Relaxed structures: P63/mmc C(0001) on P63/mmc WSe2(0001)

7 cells of C(0001) on 4 of WSe2(0001), with [41-50] along [11-20]; the film is strained by +1.6% and +1.6% in the plane and +0.3% along its normal. The learned potential PET-MAD placed the film on the substrate, for up to three pairs of terminations. DFT then relaxed up to 6 Å on each side of the interface, with the rest of the substrate held and the rest of the film rigid, and the same atoms of each slab alone.

The interface (C56Se32W16), relaxed in r2SCAN+rVV10:
104
Lattice="6.5986 0 0 -3.2993 5.7146 0 0 0 50.4" pbc="T T F"
Se 1.656 0.946 6.661
Se 4.955 0.946 6.661
Se 0.006 3.803 6.661
Se 3.306 3.803 6.661
W 0.004 1.898 8.325
W 3.303 1.898 8.325
W -1.646 4.755 8.325
W 1.653 4.755 8.325
Se 1.653 0.945 9.986
Se 4.953 0.945 9.986
Se 0.004 3.803 9.986
Se 3.303 3.803 9.986
Se 0 1.905 13.301
Se 3.299 1.905 13.301
Se -1.65 4.762 13.301
Se 1.65 4.762 13.301
W 1.65 0.952 14.968
W 4.949 0.952 14.968
W 0 3.81 14.968
W 3.299 3.81 14.968
Se 0 1.905 16.634
Se 3.299 1.905 16.634
Se -1.65 4.762 16.634
Se 1.65 4.762 16.634
Se 1.65 0.952 19.843
Se 4.949 0.952 19.843
Se 0 3.81 19.843
Se 3.299 3.81 19.843
W 0 1.905 21.509
W 3.299 1.905 21.509
W -1.65 4.762 21.509
W 1.65 4.762 21.509
Se 1.65 0.952 23.176
Se 4.949 0.952 23.176
Se 0 3.81 23.176
Se 3.299 3.81 23.176
Se -0.015 1.911 26.458
Se 3.284 1.911 26.458
Se -1.665 4.769 26.458
Se 1.633 4.768 26.458
W 1.634 0.959 28.125
W 4.934 0.959 28.124
W -0.017 3.816 28.125
W 3.284 3.817 28.124
Se -0.017 1.911 29.79
Se 3.285 1.912 29.79
Se -1.667 4.769 29.792
Se 1.634 4.769 29.79
C 2.417 0.131 33.299
C 1.002 0.404 33.297
C 4.774 0.948 33.299
C 3.358 1.219 33.305
C 0.531 1.765 33.305
C -0.885 2.038 33.301
C 2.887 2.58 33.302
C 1.472 2.852 33.301
C -1.355 3.396 33.297
C 3.827 3.67 33.298
C 1.003 4.211 33.302
C -0.413 4.485 33.295
C 3.36 5.031 33.292
C 1.944 5.302 33.302
C 1.049 0.429 36.668
C -0.366 0.701 36.668
C 3.408 1.247 36.668
C 1.992 1.517 36.667
C -0.835 2.062 36.666
C 4.349 2.335 36.666
C 1.52 2.877 36.67
C 0.106 3.151 36.667
C 3.878 3.695 36.671
C 2.462 3.965 36.67
C -0.363 4.512 36.669
C -1.778 4.783 36.667
C 1.993 5.326 36.671
C 0.579 5.601 36.672
C 2.4 0.118 40.022
C 0.987 0.39 40.022
C 4.757 0.934 40.022
C 3.343 1.206 40.022
C 0.515 1.75 40.022
C -0.899 2.022 40.022
C 2.872 2.567 40.022
C 1.458 2.839 40.022
C -1.37 3.383 40.022
C 3.815 3.655 40.022
C 0.986 4.199 40.022
C -0.427 4.471 40.022
C 3.343 5.016 40.022
C 1.929 5.288 40.022
C 0.975 0.366 43.534
C 6.16 0.638 43.535
C 3.331 1.183 43.534
C 1.918 1.455 43.535
C -0.911 1.999 43.534
C 4.274 2.271 43.535
C 1.446 2.815 43.534
C 0.032 3.087 43.535
C 3.803 3.632 43.534
C 2.389 3.904 43.535
C -0.439 4.448 43.534
C -1.853 4.72 43.535
C 1.917 5.264 43.534
C 0.504 5.537 43.535

The strained slab of P63/mmc C(0001) alone (C56), relaxed in r2SCAN+rVV10:
56
Lattice="6.5986 0 0 -3.2993 5.7146 0 0 0 24" pbc="T T F"
C 2.405 0.148 6.832
C 0.99 0.42 6.831
C 4.762 0.966 6.832
C 3.346 1.237 6.832
C 0.52 1.78 6.832
C -0.895 2.055 6.832
C 2.876 2.597 6.832
C 1.46 2.87 6.832
C -1.368 3.414 6.831
C 3.816 3.687 6.831
C 0.991 4.23 6.832
C -0.425 4.502 6.831
C 3.346 5.048 6.832
C 1.931 5.32 6.832
C 1.042 0.434 10.28
C -0.373 0.707 10.281
C 3.399 1.251 10.279
C 1.983 1.523 10.281
C -0.843 2.067 10.283
C 4.34 2.34 10.282
C 1.513 2.883 10.284
C 0.098 3.156 10.285
C 3.87 3.7 10.282
C 2.454 3.973 10.281
C -0.372 4.516 10.282
C -1.787 4.789 10.28
C 1.984 5.333 10.279
C 0.569 5.605 10.279
C 2.464 0.162 13.747
C 1.05 0.434 13.747
C 4.821 0.978 13.747
C 3.407 1.25 13.747
C 0.579 1.795 13.747
C -0.835 2.067 13.747
C 2.936 2.611 13.747
C 1.522 2.883 13.747
C -1.306 3.428 13.747
C 3.878 3.7 13.747
C 1.05 4.244 13.747
C -0.364 4.516 13.747
C 3.407 5.06 13.747
C 1.993 5.332 13.747
C 1.039 0.411 17.259
C -0.375 0.683 17.259
C 3.395 1.227 17.259
C 1.981 1.499 17.259
C -0.847 2.044 17.259
C 4.338 2.316 17.259
C 1.51 2.86 17.259
C 0.096 3.132 17.259
C 3.867 3.676 17.259
C 2.453 3.948 17.259
C -0.375 4.493 17.259
C -1.789 4.765 17.259
C 1.981 5.309 17.259
C 0.567 5.581 17.259
